Relaxed structures from a DFT study of these cases:
- the reaction Hf* + F* + Hhfac(g) → Hf(hfac)* + HF(g) at a top Hf atom (originally bonded to already come out onto the surface, 6.3 Å from its site, and has 6 F) on fluorinated monoclinic HfO2(-111), with 18.3 F per nm²
- the reaction Hf(hfac)* + 3 F* → Hf vacancy + HfF3(hfac)(g) at a top Hf atom (originally bonded to already come out onto the surface, 6.3 Å from its site, and has 6 F) on fluorinated monoclinic HfO2(-111), with 18.3 F per nm²
- the reaction Hf* + 4 F* → Hf vacancy + HfF4(g) at a top Hf atom (originally bonded to already come out onto the surface, 6.3 Å from its site, and has 6 F) on fluorinated monoclinic HfO2(-111), with 18.3 F per nm²
- the reaction Hf* + 4 F* + Hhfac(g) → Hf vacancy + HfF3(hfac)(g) + HF(g) at a top Hf atom (originally bonded to already come out onto the surface, 6.3 Å from its site, and has 6 F) on fluorinated monoclinic HfO2(-111), with 18.3 F per nm²
- a top Hf atom (originally bonded to already come out onto the surface, 6.3 Å from its site, and has 6 F) carrying 1 hfac (the surface has 1 F fewer) on fluorinated monoclinic HfO2(-111), with 18.3 F per nm²

They can include metastable forms and reference structures, such as a clean host or a free molecule. Learned potentials proposed many of the starting structures, and made any amorphous part.

A slab (C5F53HHf36O50), relaxed in r2SCAN+rVV10 with the first 48 atoms held:
145
Lattice="11.8704 0 0 -4.9449 11.0328 0 0 0 30" pbc="T T F"
F 9.338 1.95 6.002
F 3.736 5.632 6
F -1.868 9.308 6
F 6.496 1.331 6.55
F 0.893 5.012 6.549
F 7.156 8.689 6.55
F 2.478 2.904 6.79
F 8.741 6.584 6.793
F 3.136 10.257 6.793
F -0.059 2.375 6.91
F 6.208 6.051 6.912
F 0.603 9.726 6.913
F 7.902 3.656 7.112
F 2.297 7.333 7.113
F -3.308 11.009 7.113
F 10.588 0.273 7.436
F 4.982 3.952 7.436
F -0.624 7.63 7.437
O 4.238 0.622 7.831
Hf 9.644 2.478 7.787
O -1.368 4.301 7.831
Hf 4.039 6.155 7.787
O 4.898 7.978 7.832
Hf -1.566 9.832 7.787
Hf 6.326 0.195 8.047
Hf 0.721 3.875 8.045
Hf 6.986 7.552 8.046
Hf 3.796 2.488 8.232
Hf -1.809 6.166 8.234
Hf 4.457 9.844 8.233
F 8.348 0.873 8.5
F 2.743 4.551 8.499
F -2.862 8.229 8.502
Hf 0.484 0.349 8.714
Hf 6.749 4.027 8.713
Hf 1.143 7.705 8.713
F 1.806 2.053 8.871
O 5.873 2.157 8.941
F 8.072 5.729 8.873
O 0.267 5.835 8.941
F 2.467 9.407 8.875
O 6.533 9.512 8.942
O -0.677 2.062 9.205
O 5.588 5.74 9.205
O -0.017 9.419 9.206
O 8.494 3.226 9.455
O 2.889 6.904 9.455
O -2.716 10.583 9.456
O 3.811 2.917 10.165
O -1.791 6.593 10.187
O 4.476 10.266 10.174
O 6.605 0.199 10.475
O 0.99 3.886 10.487
O 7.276 7.568 10.515
O 0.217 0.25 10.816
O 6.475 3.93 10.813
O 0.87 7.608 10.821
Hf 5.508 1.967 11.082
Hf -0.116 5.663 11.131
Hf 6.156 9.336 11.114
O 4.203 0.424 11.242
Hf -0.294 2.316 11.277
O -1.399 4.094 11.28
Hf 5.98 6.006 11.297
O 4.862 7.782 11.263
Hf 0.374 9.673 11.294
O 9.632 1.682 11.508
Hf 8.522 3.455 11.497
O 4.038 5.365 11.545
Hf 2.925 7.146 11.515
O -1.575 9.046 11.546
Hf -2.673 10.834 11.5
Hf 8.366 0.126 11.726
Hf 2.748 3.81 11.705
Hf -2.828 7.471 11.757
O 1.745 1.857 11.992
O 8.036 5.514 11.98
O 2.433 9.204 11.981
O 7.237 1.891 12.324
O 1.653 5.581 12.336
O -3.957 9.271 12.37
O 4.429 2.843 12.626
O -1.186 6.503 12.709
O 5.118 10.238 12.659
O -0.288 2.539 13.347
O 6.045 6.338 13.338
O 0.423 10 13.327
O 2.619 0.066 13.6
O 8.864 3.629 13.586
O 3.265 7.381 13.64
O 2.381 3.613 13.833
F 6.414 3.761 13.902
O -3.229 7.287 13.905
F 0.804 7.466 13.879
O 3.026 10.993 13.863
Hf 7.746 5.439 14.043
Hf 1.479 1.778 14.084
Hf 2.135 9.137 14.058
F 0.164 0.037 14.167
F 5.498 1.249 14.329
F -0.02 4.874 14.357
F 6.147 8.692 14.432
Hf 4.441 3.276 14.565
Hf -3.577 9.265 14.611
Hf 7.534 1.945 14.722
Hf 2.03 5.602 14.714
Hf -1.075 6.957 14.74
Hf 5.048 10.654 14.669
O 4.121 5.167 14.835
O -1.534 8.862 14.785
O 9.603 1.53 14.941
Hf -1.413 3.318 14.963
Hf -0.738 10.695 15.041
Hf 4.903 7.024 15.084
F -2.314 5.345 15.152
F 3.239 1.813 15.378
F 3.836 9.149 15.383
F 0.34 2.26 15.698
F 6.659 5.835 15.688
F 0.973 9.457 15.677
F 8.324 3.416 15.925
F -2.82 10.691 15.906
F 5.793 2.908 16.002
F 0.535 6.517 15.95
F 2.931 6.946 15.997
F 7.39 0.793 16.226
F 2 4.392 16.205
F 7.892 8.349 16.216
F 5.986 10.487 16.329
F 4.558 0.162 16.827
O -1.688 7.058 16.799
O -1.096 4.048 16.868
F 5.272 7.529 16.862
C -2.045 6.724 17.944
F 9.691 1.942 18.018
C -1.686 4.247 17.978
F -2.185 9.062 18.334
C -2.112 5.442 18.521
C 10.028 2.964 18.815
C -2.484 7.887 18.868
F 8.07 7.819 19.085
F -0.669 2.672 19.392
H 9.343 5.396 19.518
F 9.106 3.08 19.769
F -1.862 7.788 20.055

A slab (C5F53HHf36O50), relaxed in r2SCAN+rVV10 with the first 48 atoms held:
145
Lattice="11.8704 0 0 -4.9449 11.0328 0 0 0 30" pbc="T T F"
F 9.338 1.95 6.002
F 3.736 5.632 6
F -1.868 9.308 6
F 6.496 1.331 6.55
F 0.893 5.012 6.549
F 7.156 8.689 6.55
F 2.478 2.904 6.79
F 8.741 6.584 6.793
F 3.136 10.257 6.793
F -0.059 2.375 6.91
F 6.208 6.051 6.912
F 0.603 9.726 6.913
F 7.902 3.656 7.112
F 2.297 7.333 7.113
F -3.308 11.009 7.113
F 10.588 0.273 7.436
F 4.982 3.952 7.436
F -0.624 7.63 7.437
O 4.238 0.622 7.831
Hf 9.644 2.478 7.787
O -1.368 4.301 7.831
Hf 4.039 6.155 7.787
O 4.898 7.978 7.832
Hf -1.566 9.832 7.787
Hf 6.326 0.195 8.047
Hf 0.721 3.875 8.045
Hf 6.986 7.552 8.046
Hf 3.796 2.488 8.232
Hf -1.809 6.166 8.234
Hf 4.457 9.844 8.233
F 8.348 0.873 8.5
F 2.743 4.551 8.499
F -2.862 8.229 8.502
Hf 0.484 0.349 8.714
Hf 6.749 4.027 8.713
Hf 1.143 7.705 8.713
F 1.806 2.053 8.871
O 5.873 2.157 8.941
F 8.072 5.729 8.873
O 0.267 5.835 8.941
F 2.467 9.407 8.875
O 6.533 9.512 8.942
O -0.677 2.062 9.205
O 5.588 5.74 9.205
O -0.017 9.419 9.206
O 8.494 3.226 9.455
O 2.889 6.904 9.455
O -2.716 10.583 9.456
O 3.811 2.917 10.164
O -1.792 6.593 10.187
O 4.476 10.266 10.174
O 6.605 0.198 10.474
O 0.99 3.886 10.487
O 7.276 7.567 10.515
O 0.217 0.25 10.816
O 6.475 3.931 10.813
O 0.87 7.609 10.821
Hf 5.508 1.967 11.082
Hf -0.117 5.663 11.131
Hf 6.157 9.336 11.113
O 4.203 0.424 11.24
Hf -0.294 2.316 11.278
O -1.399 4.094 11.282
Hf 5.98 6.006 11.297
O 4.862 7.782 11.263
Hf 0.374 9.673 11.293
O 9.632 1.682 11.51
Hf 8.521 3.455 11.498
O 4.038 5.365 11.545
Hf 2.925 7.146 11.515
O -1.575 9.046 11.546
Hf -2.673 10.835 11.5
Hf 8.365 0.126 11.725
Hf 2.747 3.809 11.705
Hf -2.827 7.472 11.757
O 1.744 1.858 11.992
O 8.037 5.514 11.981
O 2.434 9.204 11.981
O 7.236 1.891 12.322
O 1.653 5.581 12.336
O -3.956 9.271 12.37
O 4.429 2.843 12.626
O -1.186 6.504 12.71
O 5.117 10.236 12.659
O -0.286 2.54 13.348
O 6.044 6.337 13.338
O 0.423 9.999 13.327
O 2.624 0.069 13.597
O 8.863 3.627 13.587
O 3.266 7.381 13.64
O 2.382 3.613 13.834
F 6.414 3.761 13.901
O -3.23 7.287 13.905
F 0.804 7.467 13.879
O 3.026 10.995 13.862
Hf 7.747 5.439 14.043
Hf 1.48 1.777 14.086
Hf 2.136 9.138 14.058
F 0.164 0.038 14.153
F 5.499 1.248 14.328
F -0.02 4.875 14.356
F 6.149 8.689 14.428
Hf 4.443 3.276 14.564
Hf -3.582 9.265 14.614
Hf 7.534 1.945 14.724
Hf 2.029 5.601 14.715
Hf -1.075 6.958 14.741
Hf 5.049 10.654 14.665
O 4.12 5.167 14.839
O -1.537 8.864 14.789
O 9.605 1.529 14.943
Hf -1.411 3.318 14.962
Hf -0.738 10.696 15.038
Hf 4.903 7.023 15.082
F -2.313 5.345 15.15
F 3.242 1.815 15.379
F 3.839 9.151 15.382
F 0.34 2.256 15.698
F 6.659 5.834 15.688
F 0.974 9.459 15.676
F 8.327 3.414 15.928
F -2.831 10.7 15.899
F 5.797 2.906 15.999
F 0.534 6.519 15.95
F 2.931 6.948 15.997
F 7.392 0.792 16.228
F 1.994 4.392 16.205
F 7.894 8.345 16.217
F 6.004 10.482 16.317
F 4.551 0.157 16.826
O -1.688 7.059 16.799
O -1.091 4.052 16.866
F 5.274 7.532 16.859
C -2.048 6.723 17.942
F 9.717 1.937 18.008
C -1.687 4.248 17.974
F -2.196 9.061 18.33
C -2.117 5.441 18.517
C 10.025 2.964 18.809
C -2.492 7.886 18.865
F 8.063 7.815 19.083
F -0.684 2.688 19.412
H 9.334 5.392 19.513
F 9.079 3.072 19.742
F -1.868 7.79 20.052

A slab (C5F53HHf36O50), relaxed in r2SCAN+rVV10 with the first 48 atoms held:
145
Lattice="11.8704 0 0 -4.9449 11.0328 0 0 0 30" pbc="T T F"
F 9.338 1.95 6.002
F 3.736 5.632 6
F -1.868 9.308 6
F 6.496 1.331 6.55
F 0.893 5.012 6.549
F 7.156 8.689 6.55
F 2.478 2.904 6.79
F 8.741 6.584 6.793
F 3.136 10.257 6.793
F -0.059 2.375 6.91
F 6.208 6.051 6.912
F 0.603 9.726 6.913
F 7.902 3.656 7.112
F 2.297 7.333 7.113
F -3.308 11.009 7.113
F 10.588 0.273 7.436
F 4.982 3.952 7.436
F -0.624 7.63 7.437
O 4.238 0.622 7.831
Hf 9.644 2.478 7.787
O -1.368 4.301 7.831
Hf 4.039 6.155 7.787
O 4.898 7.978 7.832
Hf -1.566 9.832 7.787
Hf 6.326 0.195 8.047
Hf 0.721 3.875 8.045
Hf 6.986 7.552 8.046
Hf 3.796 2.488 8.232
Hf -1.809 6.166 8.234
Hf 4.457 9.844 8.233
F 8.348 0.873 8.5
F 2.743 4.551 8.499
F -2.862 8.229 8.502
Hf 0.484 0.349 8.714
Hf 6.749 4.027 8.713
Hf 1.143 7.705 8.713
F 1.806 2.053 8.871
O 5.873 2.157 8.941
F 8.072 5.729 8.873
O 0.267 5.835 8.941
F 2.467 9.407 8.875
O 6.533 9.512 8.942
O -0.677 2.062 9.205
O 5.588 5.74 9.205
O -0.017 9.419 9.206
O 8.494 3.226 9.455
O 2.889 6.904 9.455
O -2.716 10.583 9.456
O 3.815 2.894 10.17
O -1.8 6.594 10.172
O 4.468 10.253 10.192
O 6.62 0.197 10.514
O 0.995 3.883 10.473
O 7.253 7.579 10.494
O 0.208 0.249 10.82
O 6.476 3.914 10.817
O 0.866 7.599 10.813
Hf 5.517 1.963 11.087
Hf -0.127 5.661 11.109
Hf 6.156 9.334 11.119
O -1.4 4.094 11.237
O 4.223 0.415 11.28
Hf -0.3 2.315 11.286
Hf 5.968 5.992 11.29
O 4.862 7.775 11.293
Hf 0.372 9.656 11.303
O 9.628 1.684 11.484
Hf 8.54 3.476 11.515
O 4.009 5.35 11.506
Hf 2.919 7.138 11.497
O -1.587 9.042 11.509
Hf -2.677 10.821 11.508
Hf 2.737 3.798 11.689
Hf -2.856 7.488 11.726
Hf 8.367 0.113 11.762
O 1.762 1.854 11.972
O 8 5.543 11.951
O 2.421 9.167 12.003
O 1.614 5.565 12.346
O 7.263 1.896 12.368
O -3.967 9.282 12.363
O 4.452 2.866 12.631
O -1.18 6.533 12.663
O 5.088 10.211 12.711
O -0.226 2.623 13.348
O 5.951 6.186 13.338
O 0.358 9.809 13.357
O 2.656 0.071 13.589
O 8.983 3.865 13.588
O 3.248 7.289 13.606
O 2.404 3.621 13.838
O 8.589 7.298 13.837
O 2.927 10.874 13.871
F 0.128 0.123 14.005
F 6.469 3.703 13.951
Hf 1.516 1.764 14.059
Hf 7.736 5.458 14.054
F 0.769 7.311 14.123
Hf 2.1 9.028 14.104
F 5.466 1.159 14.275
O 9.5 1.526 14.304
F 6.146 8.506 14.288
F -0.162 4.942 14.499
Hf 4.472 3.272 14.566
Hf 1.98 5.564 14.639
Hf 7.483 1.827 14.66
Hf -1.266 6.928 14.678
Hf 5.054 10.693 14.66
Hf -3.736 9.248 14.757
O -1.663 8.844 14.929
Hf 10.435 3.186 15.022
O 4.028 5.126 14.998
Hf 4.848 6.972 15.048
Hf -0.78 10.625 15.034
F 3.923 9.101 15.317
F 3.257 1.845 15.375
F 9.35 5.517 15.468
F 0.479 2.32 15.689
F 6.579 5.787 15.683
F 0.987 9.514 15.708
F 8.428 3.189 15.894
F 2.657 7.066 15.884
F -2.925 10.768 15.884
F 5.813 2.777 15.988
F 6.49 10.076 15.982
F 7.551 0.698 16.202
F 8.052 8.054 16.233
F 1.709 4.601 16.25
F -0.256 6.794 16.31
O 10.25 1.331 16.533
F 4.474 0.151 16.816
F 5.138 7.456 16.85
O -1.067 4.009 16.904
F 4.413 10.181 17.684
C 10.305 1.317 17.799
C -1.059 3.67 18.118
C 5.108 10.995 18.483
C 10.578 2.4 18.625
F -1.655 5.82 18.848
F 6.273 10.414 18.783
F 0.454 5.308 18.864
C -0.775 4.841 19.072
F 9.362 0.123 19.615
H 10.582 2.251 19.693
F -0.876 4.47 20.355

A slab (C5F53HHf36O50), relaxed in r2SCAN+rVV10 with the first 48 atoms held:
145
Lattice="11.8704 0 0 -4.9449 11.0328 0 0 0 30" pbc="T T F"
F 9.338 1.95 6.002
F 3.736 5.632 6
F -1.868 9.308 6
F 6.496 1.331 6.55
F 0.893 5.012 6.549
F 7.156 8.689 6.55
F 2.478 2.904 6.79
F 8.741 6.584 6.793
F 3.136 10.257 6.793
F -0.059 2.375 6.91
F 6.208 6.051 6.912
F 0.603 9.726 6.913
F 7.902 3.656 7.112
F 2.297 7.333 7.113
F -3.308 11.009 7.113
F 10.588 0.273 7.436
F 4.982 3.952 7.436
F -0.624 7.63 7.437
O 4.238 0.622 7.831
Hf 9.644 2.478 7.787
O -1.368 4.301 7.831
Hf 4.039 6.155 7.787
O 4.898 7.978 7.832
Hf -1.566 9.832 7.787
Hf 6.326 0.195 8.047
Hf 0.721 3.875 8.045
Hf 6.986 7.552 8.046
Hf 3.796 2.488 8.232
Hf -1.809 6.166 8.234
Hf 4.457 9.844 8.233
F 8.348 0.873 8.5
F 2.743 4.551 8.499
F -2.862 8.229 8.502
Hf 0.484 0.349 8.714
Hf 6.749 4.027 8.713
Hf 1.143 7.705 8.713
F 1.806 2.053 8.871
O 5.873 2.157 8.941
F 8.072 5.729 8.873
O 0.267 5.835 8.941
F 2.467 9.407 8.875
O 6.533 9.512 8.942
O -0.677 2.062 9.205
O 5.588 5.74 9.205
O -0.017 9.419 9.206
O 8.494 3.226 9.455
O 2.889 6.904 9.455
O -2.716 10.583 9.456
O 3.815 2.894 10.17
O -1.8 6.595 10.172
O 4.467 10.253 10.192
O 6.62 0.197 10.514
O 0.995 3.883 10.472
O 7.253 7.579 10.494
O 0.208 0.25 10.82
O 6.476 3.914 10.817
O 0.866 7.599 10.813
Hf 5.517 1.963 11.087
Hf -0.127 5.66 11.108
Hf 6.156 9.334 11.119
O -1.4 4.094 11.237
O 4.223 0.415 11.281
Hf -0.3 2.315 11.286
Hf 5.968 5.992 11.29
O 4.862 7.775 11.293
Hf 0.372 9.656 11.303
O 9.628 1.684 11.484
Hf 8.54 3.476 11.515
O 4.009 5.35 11.506
Hf 2.919 7.138 11.497
O -1.586 9.042 11.509
Hf -2.677 10.821 11.508
Hf 2.737 3.798 11.689
Hf -2.856 7.488 11.726
Hf 8.367 0.113 11.763
O 1.763 1.854 11.972
O 8 5.543 11.951
O 2.421 9.167 12.004
O 1.614 5.565 12.346
O 7.263 1.896 12.368
O -3.967 9.282 12.363
O 4.452 2.866 12.631
O -1.181 6.533 12.663
O 5.088 10.212 12.712
O -0.226 2.623 13.348
O 5.951 6.186 13.338
O 0.358 9.81 13.357
O 2.655 0.07 13.589
O 8.984 3.866 13.587
O 3.248 7.289 13.605
O 2.404 3.622 13.838
O 8.589 7.298 13.837
O 2.927 10.874 13.873
F 0.128 0.123 14.007
F 6.47 3.703 13.951
Hf 1.517 1.764 14.059
Hf 7.736 5.458 14.054
F 0.769 7.312 14.12
Hf 2.1 9.027 14.105
F 5.466 1.159 14.275
O 9.499 1.526 14.302
F 6.146 8.507 14.287
F -0.161 4.941 14.498
Hf 4.472 3.273 14.566
Hf 1.979 5.564 14.64
Hf 7.482 1.826 14.66
Hf -1.265 6.928 14.677
Hf 5.055 10.693 14.662
Hf -3.736 9.248 14.757
O -1.662 8.843 14.93
Hf 10.435 3.185 15.02
O 4.027 5.127 14.998
Hf 4.848 6.972 15.047
Hf -0.78 10.625 15.035
F 3.923 9.1 15.316
F 3.257 1.844 15.375
F 9.35 5.518 15.468
F 0.479 2.319 15.688
F 6.579 5.786 15.683
F 0.987 9.513 15.709
F 8.428 3.188 15.893
F 2.655 7.068 15.883
F -2.924 10.767 15.884
F 5.812 2.778 15.989
F 6.49 10.075 15.983
F 7.55 0.699 16.204
F 8.052 8.053 16.233
F 1.71 4.6 16.251
F -0.252 6.791 16.307
O 10.25 1.327 16.53
F 4.475 0.153 16.816
F 5.137 7.455 16.85
O -1.068 4.006 16.902
F 4.411 10.178 17.68
C 10.302 1.314 17.796
C -1.063 3.667 18.116
C 5.104 10.991 18.481
C 10.573 2.396 18.623
F -1.657 5.817 18.845
F 6.267 10.411 18.784
F 0.45 5.302 18.867
C -0.78 4.837 19.071
F 9.355 0.121 19.61
H 10.574 2.248 19.691
F -0.885 4.466 20.354

A slab (C5F53HHf36O50), relaxed in r2SCAN+rVV10 with the first 48 atoms held:
145
Lattice="11.8704 0 0 -4.9449 11.0328 0 0 0 30" pbc="T T F"
F 9.338 1.95 6.002
F 3.736 5.632 6
F -1.868 9.308 6
F 6.496 1.331 6.55
F 0.893 5.012 6.549
F 7.156 8.689 6.55
F 2.478 2.904 6.79
F 8.741 6.584 6.793
F 3.136 10.257 6.793
F -0.059 2.375 6.91
F 6.208 6.051 6.912
F 0.603 9.726 6.913
F 7.902 3.656 7.112
F 2.297 7.333 7.113
F -3.308 11.009 7.113
F 10.588 0.273 7.436
F 4.982 3.952 7.436
F -0.624 7.63 7.437
O 4.238 0.622 7.831
Hf 9.644 2.478 7.787
O -1.368 4.301 7.831
Hf 4.039 6.155 7.787
O 4.898 7.978 7.832
Hf -1.566 9.832 7.787
Hf 6.326 0.195 8.047
Hf 0.721 3.875 8.045
Hf 6.986 7.552 8.046
Hf 3.796 2.488 8.232
Hf -1.809 6.166 8.234
Hf 4.457 9.844 8.233
F 8.348 0.873 8.5
F 2.743 4.551 8.499
F -2.862 8.229 8.502
Hf 0.484 0.349 8.714
Hf 6.749 4.027 8.713
Hf 1.143 7.705 8.713
F 1.806 2.053 8.871
O 5.873 2.157 8.941
F 8.072 5.729 8.873
O 0.267 5.835 8.941
F 2.467 9.407 8.875
O 6.533 9.512 8.942
O -0.677 2.062 9.205
O 5.588 5.74 9.205
O -0.017 9.419 9.206
O 8.494 3.226 9.455
O 2.889 6.904 9.455
O -2.716 10.583 9.456
O 3.782 2.904 10.192
O -1.788 6.57 10.172
O 4.478 10.299 10.159
O 6.579 0.207 10.471
O 1.008 3.856 10.53
O 7.274 7.558 10.467
O 0.215 0.259 10.799
O 6.48 3.941 10.816
O 0.872 7.61 10.822
Hf 5.459 2.003 11.116
Hf -0.072 5.648 11.119
Hf 6.149 9.317 11.068
Hf -0.282 2.302 11.249
O 4.872 7.775 11.188
O 4.197 0.417 11.295
O -1.371 4.082 11.322
Hf 5.968 5.989 11.294
Hf 0.374 9.673 11.307
Hf 8.539 3.501 11.522
O 4.027 5.358 11.53
Hf 2.93 7.145 11.517
Hf -2.672 10.828 11.484
O 9.649 1.694 11.586
O -1.581 9.037 11.554
Hf 8.337 0.122 11.694
Hf -2.859 7.452 11.7
Hf 2.774 3.794 11.834
O 8.026 5.545 12
O 2.411 9.243 11.971
O 1.754 1.804 12.061
O 7.224 1.904 12.282
O 1.667 5.593 12.34
O -3.983 9.265 12.312
O -1.188 6.538 12.624
O 5.111 10.209 12.61
O 4.463 2.865 12.708
O 5.96 6.25 13.337
F -0.225 2.483 13.356
O 0.457 9.99 13.376
O 3.443 7.566 13.508
O 8.686 3.662 13.613
O -2.322 10.892 13.645
O 8.042 0.007 13.883
O -3.246 7.338 13.859
O 2.286 3.589 13.966
F 0.81 7.45 13.96
Hf 7.643 5.382 14.114
Hf 2.201 9.097 14.095
Hf 1.488 1.628 14.17
O 0.201 0.012 14.312
F -0.108 4.972 14.283
Hf 7.679 2.099 14.458
F 6.166 8.69 14.462
Hf -3.526 9.315 14.455
Hf 5.161 10.688 14.54
F 5.682 1.295 14.629
O 6.433 3.769 14.611
Hf -1.216 6.829 14.593
F 9.756 1.606 14.781
Hf 4.478 3.384 14.786
O 3.895 5.278 14.92
Hf 1.78 5.507 14.883
Hf 4.812 7.055 15.033
O -1.542 8.79 15.04
F 3.361 1.623 15.129
Hf -0.614 10.636 15.078
F 9.326 5.548 15.443
F 3.947 9.235 15.384
F 6.698 6.259 15.705
F 2.549 7.243 15.725
F 1.138 9.596 15.735
F 0.782 1.841 16.061
F 0.106 6.526 16.086
F -2.728 10.794 16.07
F 7.72 1.865 16.341
F 7.634 9.091 16.368
F 1.731 4.478 16.46
F 5.717 10.79 16.566
F 4.592 3.163 16.673
F 4.58 0.08 16.893
F 4.868 7.402 16.9
Hf 0.638 0.019 17.455
F 10.112 3.889 17.58
O -0.469 1.524 18.349
O 2.163 1.071 18.411
C -0.128 2.689 18.738
C -1.306 3.662 18.825
C 2.219 2.217 18.943
F -4.403 9.921 18.937
C 1.15 3.105 19.056
F 4.552 1.844 19.173
F 3.839 3.885 19.381
H 1.319 4.101 19.433
F -0.953 4.834 19.358
F 9.573 3.145 19.545
C 3.558 2.598 19.596
F 3.423 2.422 20.928

A slab (C5F53HHf36O50), relaxed in r2SCAN+rVV10 with the first 48 atoms held:
145
Lattice="11.8704 0 0 -4.9449 11.0328 0 0 0 30" pbc="T T F"
F 9.338 1.95 6.002
F 3.736 5.632 6
F -1.868 9.308 6
F 6.496 1.331 6.55
F 0.893 5.012 6.549
F 7.156 8.689 6.55
F 2.478 2.904 6.79
F 8.741 6.584 6.793
F 3.136 10.257 6.793
F -0.059 2.375 6.91
F 6.208 6.051 6.912
F 0.603 9.726 6.913
F 7.902 3.656 7.112
F 2.297 7.333 7.113
F -3.308 11.009 7.113
F 10.588 0.273 7.436
F 4.982 3.952 7.436
F -0.624 7.63 7.437
O 4.238 0.622 7.831
Hf 9.644 2.478 7.787
O -1.368 4.301 7.831
Hf 4.039 6.155 7.787
O 4.898 7.978 7.832
Hf -1.566 9.832 7.787
Hf 6.326 0.195 8.047
Hf 0.721 3.875 8.045
Hf 6.986 7.552 8.046
Hf 3.796 2.488 8.232
Hf -1.809 6.166 8.234
Hf 4.457 9.844 8.233
F 8.348 0.873 8.5
F 2.743 4.551 8.499
F -2.862 8.229 8.502
Hf 0.484 0.349 8.714
Hf 6.749 4.027 8.713
Hf 1.143 7.705 8.713
F 1.806 2.053 8.871
O 5.873 2.157 8.941
F 8.072 5.729 8.873
O 0.267 5.835 8.941
F 2.467 9.407 8.875
O 6.533 9.512 8.942
O -0.677 2.062 9.205
O 5.588 5.74 9.205
O -0.017 9.419 9.206
O 8.494 3.226 9.455
O 2.889 6.904 9.455
O -2.716 10.583 9.456
O 3.78 2.905 10.195
O -1.788 6.57 10.171
O 4.479 10.3 10.158
O 6.581 0.207 10.472
O 1.007 3.85 10.532
O 7.274 7.558 10.466
O 0.217 0.261 10.8
O 6.48 3.943 10.816
O 0.871 7.611 10.82
Hf 5.458 2.005 11.116
Hf -0.07 5.648 11.118
Hf 6.148 9.316 11.068
O 4.873 7.773 11.186
O 4.198 0.419 11.286
Hf -0.283 2.301 11.255
O -1.372 4.083 11.322
Hf 5.967 5.989 11.294
Hf 0.374 9.673 11.304
Hf 8.539 3.503 11.521
O 4.029 5.358 11.535
Hf 2.929 7.145 11.519
O -1.58 9.037 11.548
Hf -2.672 10.831 11.482
O 9.65 1.694 11.592
Hf 8.337 0.12 11.693
Hf -2.857 7.454 11.698
Hf 2.772 3.797 11.841
O 8.024 5.548 12.002
O 2.41 9.242 11.973
O 1.752 1.804 12.079
O 7.224 1.905 12.282
O 1.667 5.594 12.328
O -3.979 9.261 12.31
O -1.189 6.539 12.623
O 5.102 10.197 12.607
O 4.465 2.869 12.716
O 5.957 6.249 13.342
F -0.211 2.507 13.366
O 0.457 9.99 13.372
O 3.448 7.568 13.512
O 8.686 3.669 13.61
O -2.305 10.896 13.612
O 8.042 0.006 13.882
O -3.245 7.343 13.865
O 2.283 3.593 13.975
F 0.811 7.454 13.963
Hf 7.647 5.388 14.114
Hf 2.203 9.097 14.097
O 0.201 0.017 14.24
Hf 1.486 1.621 14.178
F -0.103 4.979 14.278
Hf 7.679 2.1 14.448
Hf -3.527 9.328 14.446
F 6.18 8.696 14.472
Hf 5.165 10.699 14.537
F 5.682 1.292 14.632
O 6.439 3.772 14.611
Hf -1.211 6.832 14.59
F 9.758 1.62 14.737
Hf 4.484 3.39 14.792
Hf 1.774 5.494 14.925
O 3.895 5.278 14.96
Hf 4.813 7.057 15.033
O -1.54 8.792 15.032
F 3.359 1.641 15.128
Hf -0.62 10.638 15.059
F 9.335 5.547 15.447
F 3.954 9.242 15.383
F 6.705 6.265 15.707
F 2.55 7.248 15.731
F 1.135 9.614 15.735
F -2.708 10.82 15.948
F 0.679 1.732 16.114
F 0.114 6.521 16.087
F 7.746 1.838 16.329
F 7.595 9.185 16.39
F 1.702 4.427 16.465
F 5.744 10.88 16.531
F 4.665 3.112 16.67
F 4.541 0.071 16.9
F 4.886 7.427 16.898
Hf 0.694 0.047 17.473
O 1.945 1.492 18.32
F -0.69 8.232 18.447
O -2.904 9.867 18.481
F 2.964 3.811 18.927
F 11.506 0.159 19.018
C 2.904 1.449 19.143
C -1.885 10.092 19.21
C 3.512 0.295 19.626
C -1.122 8.816 19.574
C 3.403 2.808 19.663
F 4.736 2.837 19.711
F -1.928 7.958 20.206
H 4.381 0.371 20.26
F -0.07 9.063 20.353
F 2.941 2.964 20.921
